Relaxed surfaces of Mn3NiSb3 (Pnma)

Miller indices refer to the conventional cell with roughly a = 7.4 Å, b = 5.8 Å, c = 12.9 Å. A slab's termination, or an adsorbate's site, needn't be the most stable one. Unless it was free, the lattice is the bulk crystal's, which may come from another functional.

A (001) slab (12 Mn, 4 Ni and 12 Sb atoms, net moment 46.9 μB), relaxed in r2SCAN:
28
Lattice="5.73 0 0 0 7.312 0 0 0 26.9431" pbc="T T F"
Sb 1.528 0.012 7.044
Mn 1.554 5.135 8.487
Sb 4.407 5.064 8.946
Sb 1.49 2.505 9.01
Mn 3.025 0.249 9.339
Mn 0.056 0.19 9.371
Ni 4.465 2.475 9.444
Mn 2.968 3.75 11.212
Mn 0.104 3.804 11.271
Ni 4.277 6.148 11.294
Sb 1.57 6.173 11.353
Sb 4.41 1.374 11.644
Sb 1.549 2.474 13.402
Mn 2.985 0.007 13.488
Sb 4.414 4.837 13.541
Mn 0.12 7.305 13.455
Sb 1.545 5.938 15.299
Sb 4.435 1.139 15.59
Ni 1.411 1.164 15.649
Mn 2.969 3.508 15.672
Mn 0.103 3.562 15.731
Ni 1.6 4.837 17.499
Mn 0.16 7.063 17.604
Mn 2.921 7.122 17.572
Sb 4.355 4.807 17.933
Sb 1.542 2.248 17.997
Mn 4.419 2.177 18.456
Sb 4.393 7.3 19.899

A (102) slab (36 Mn, 12 Ni and 36 Sb atoms, net moment 139.3 μB), relaxed in r2SCAN with the first 37 atoms held:
84
Lattice="5.73 0 0 0 19.3446 0 0 0 29.2629" pbc="T T F"
Mn 0.003 15.118 11.697
Mn 2.862 15.118 11.697
Sb 1.433 8.738 11.828
Sb 4.298 2.306 11.926
Mn 0 0 12.524
Mn 2.865 0 12.524
Sb 4.298 6.646 12.499
Sb 1.433 12.698 12.55
Sb 1.433 17.039 13.122
Sb 4.298 10.606 13.22
Mn 2.868 4.226 13.352
Mn 5.727 4.226 13.352
Sb 1.433 1.941 14.093
Ni 1.433 14.708 14.11
Sb 4.298 14.7 14.078
Mn 2.868 8.331 14.196
Mn 5.727 8.331 14.196
Sb 1.433 6.035 14.95
Ni 4.298 6.002 14.947
Mn 0 12.436 14.918
Mn 2.865 12.436 14.918
Sb 4.298 18.837 14.886
Ni 1.433 18.87 14.889
Mn 0.003 16.541 15.64
Mn 2.862 16.541 15.64
Sb 4.298 3.586 15.742
Ni 4.298 10.164 15.725
Sb 1.433 10.172 15.757
Mn 0.003 1.301 16.484
Mn 2.862 1.301 16.484
Sb 1.433 14.266 16.615
Sb 4.298 7.833 16.713
Mn 0 5.528 17.311
Mn 2.865 5.528 17.311
Sb 4.298 12.174 17.285
Sb 1.433 18.226 17.336
Sb 1.433 3.222 17.909
Sb 4.298 16.104 6.995
Sb 4.298 0.978 7.696
Mn 2.878 13.96 7.95
Mn 5.717 13.96 7.95
Sb 1.433 11.574 8.19
Sb 4.298 5.078 8.427
Mn 2.935 18.003 8.574
Mn 5.66 18.003 8.574
Sb 4.298 9.119 9.012
Sb 1.433 15.83 9.339
Mn 2.918 2.791 9.373
Mn 5.677 2.791 9.373
Ni 1.433 9.206 9.384
Mn 0.005 6.957 10.019
Mn 2.86 6.957 10.019
Sb 1.433 0.508 10.073
Ni 1.433 13.303 10.127
Ni 4.298 0.483 10.22
Sb 4.298 13.262 10.186
Mn 0 10.935 10.687
Mn 2.865 10.935 10.687
Sb 1.433 4.665 10.876
Ni 4.298 4.643 10.96
Sb 4.298 17.409 11.022
Sb 4.298 16.081 17.904
Mn 2.867 9.818 18.262
Mn 5.728 9.818 18.262
Sb 1.433 7.504 18.796
Ni 1.433 0.882 18.881
Sb 4.298 0.854 18.968
Mn 2.866 13.851 19.104
Mn 5.729 13.851 19.104
Ni 1.433 5.039 19.576
Sb 4.298 4.949 19.676
Ni 4.298 11.501 19.658
Mn 0.009 17.911 19.84
Mn 2.856 17.911 19.84
Sb 1.433 11.617 19.975
Ni 4.298 15.813 20.275
Mn 0.059 2.739 20.479
Mn 2.806 2.739 20.479
Sb 4.298 9.145 20.723
Sb 1.433 15.655 20.757
Mn 0.012 6.844 21.062
Mn 2.853 6.844 21.062
Sb 1.433 0.468 21.423
Sb 1.433 4.67 22.124

A (012) slab (36 Mn, 12 Ni and 36 Sb atoms, net moment 139.6 μB), relaxed in r2SCAN with the first 35 atoms held:
84
Lattice="7.312 0 0 0 17.0789 0 0 0 27.8909" pbc="T T F"
Sb 1.162 9.438 11.389
Sb 4.818 1.024 11.503
Mn 3.576 3.512 11.818
Mn 0.08 12.047 11.823
Sb 6.15 14.548 12.149
Ni 4.845 6.023 12.162
Sb 2.304 6.124 12.254
Mn 0 0 12.508
Mn 3.656 8.539 12.508
Sb 5.008 10.955 12.762
Sb 1.162 2.531 12.866
Ni 2.467 11.056 12.853
Mn 7.232 5.032 13.193
Mn 3.736 13.567 13.198
Sb 2.494 16.055 13.513
Sb 6.15 7.641 13.627
Mn 3.576 1.585 13.947
Mn 0.08 10.129 13.942
Sb 4.818 4.086 14.274
Ni 6.123 12.64 14.287
Sb 1.352 12.741 14.378
Mn 3.656 6.617 14.632
Mn 0 15.156 14.632
Sb 5.96 0.493 14.886
Ni 1.189 0.594 14.977
Sb 2.494 9.148 14.99
Mn 7.232 3.105 15.322
Mn 3.736 11.649 15.317
Sb 1.162 5.593 15.637
Sb 4.818 14.258 15.751
Mn 0.08 8.202 16.071
Mn 3.576 16.746 16.066
Ni 4.845 2.178 16.411
Sb 6.15 10.703 16.398
Sb 2.304 2.279 16.502
Sb 1.282 13.708 7.097
Sb 6.308 1.595 7.7
Mn 0.212 16.179 7.718
Mn 0.118 4.086 8.285
Mn 3.674 12.782 8.296
Sb 4.93 15.264 8.267
Sb 1.012 6.66 8.389
Mn 3.961 0.674 8.902
Ni 2.477 14.927 8.948
Mn 7.074 9.005 9.036
Sb 2.519 3.059 9.122
Sb 6.021 11.517 9.124
Mn 7.292 13.953 9.562
Mn 3.233 5.666 9.674
Sb 4.721 7.931 9.987
Sb 1.421 16.805 10.125
Mn 7.231 1.976 10.315
Ni 6.206 16.276 10.282
Mn 3.688 10.527 10.388
Sb 5.872 4.463 10.477
Sb 2.437 13.043 10.764
Ni 1.13 4.213 10.988
Mn 7.229 6.896 11.008
Mn 3.778 15.543 11.07
Mn 3.656 4.695 16.798
Mn 7.206 13.218 16.811
Ni 2.502 7.427 16.862
Sb 5.075 6.979 17.085
Sb 1.163 15.745 17.105
Mn 7.148 1.077 17.424
Mn 3.703 9.659 17.502
Sb 2.407 12.024 17.727
Sb 6.232 3.611 18.059
Mn 3.561 14.721 18.138
Mn 0.287 6.04 18.212
Ni 6.095 8.922 18.271
Sb 4.829 0.172 18.795
Mn 3.756 2.689 18.867
Sb 1.248 8.56 18.854
Mn 0.021 11.067 18.926
Ni 1.242 13.85 18.918
Sb 2.608 5.102 19.411
Mn 3.766 7.574 19.447
Sb 6.162 13.39 19.526
Mn 7.221 15.964 19.607
Sb 4.765 10.101 20.102
Mn 3.53 12.679 20.181
Ni 4.694 15.19 20.194
Sb 2.299 15.047 20.883

A (111) slab (36 Mn, 12 Ni and 36 Sb atoms, net moment 138.7 μB), relaxed in r2SCAN with the first 30 atoms held:
84
Lattice="9.2897 0 0 3.5344 13.4423 0 0 0 26.9681" pbc="T T F"
Sb 4.464 4.775 11.331
Sb 11.026 11.31 11.389
Mn 0 0 11.712
Mn 6.412 6.721 11.712
Sb 1.798 2.132 12.035
Sb 8.36 8.668 12.093
Mn 4.584 2.035 12.381
Mn 11.118 8.721 12.48
Sb 7.342 1.749 12.647
Ni 6.464 4.121 12.761
Sb 4.614 8.578 12.809
Mn 9.224 3.963 13.074
Mn 6.477 10.653 13.162
Sb 1.798 6.022 13.421
Ni 9.237 10.577 13.504
Sb 8.21 12.904 13.478
Mn 4.645 5.965 13.836
Mn 11.057 12.686 13.836
Ni 9.342 1.352 14.169
Sb 4.614 12.468 14.195
Sb 7.492 5.907 14.252
Mn 2.812 1.276 14.511
Mn 9.355 7.966 14.599
Sb 4.676 3.351 14.864
Ni 2.825 7.808 14.911
Sb 11.237 10.18 15.026
Mn 7.461 3.208 15.193
Mn 4.706 9.895 15.292
Sb 0.93 3.262 15.579
Sb 7.491 9.797 15.637
Sb 5.815 13.025 7.139
Sb 5.731 3.782 7.563
Sb 2.945 10.283 7.573
Mn 3.856 1.812 7.66
Mn 10.327 8.299 7.779
Sb 1.861 3.673 8.112
Mn 8.391 3.668 8.189
Mn 5.692 10.446 8.177
Sb 8.4 10.192 8.317
Mn 3.891 5.493 8.741
Ni 3.945 12.322 8.699
Ni 9.881 5.778 8.812
Mn 10.433 12.066 8.798
Sb 5.576 7.721 8.945
Sb 8.345 1.001 9.142
Mn 1.811 0.916 9.494
Mn 8.267 7.616 9.552
Sb 4.789 0.555 9.895
Ni 3.374 2.793 10.132
Mn 6.322 2.867 10.15
Sb 2.091 7.339 10.058
Mn 3.646 9.6 10.2
Sb 8.221 4.956 10.617
Sb 5.496 11.744 10.722
Mn 1.721 4.687 10.908
Ni 6.158 9.256 10.92
Mn 8.247 11.347 10.924
Mn 2.87 5.172 16.007
Mn 9.285 11.868 15.968
Sb 7.519 0.62 16.238
Sb 4.69 7.193 16.455
Mn 0.995 0.499 16.698
Mn 7.479 7.238 16.669
Ni 3.124 2.631 16.762
Sb 3.68 0.108 16.908
Sb 10.355 6.971 17.133
Mn 5.657 2.447 17.412
Mn 2.828 9.211 17.454
Ni 5.826 9.168 17.522
Sb 7.561 4.296 17.83
Sb 4.58 11.357 17.902
Ni 9.375 13.294 18.089
Mn 10.29 4.3 18.193
Mn 7.504 10.957 18.246
Sb 3.725 4.26 18.706
Mn 5.742 6.131 18.733
Ni 8.43 6.438 18.716
Sb 10.331 11.053 18.701
Mn 11.915 13.335 18.849
Sb 1.023 1.759 19.236
Mn 9.607 8.587 19.164
Mn 3.741 1.52 19.291
Sb 7.012 8.359 19.664
Sb 6.376 1.489 19.942
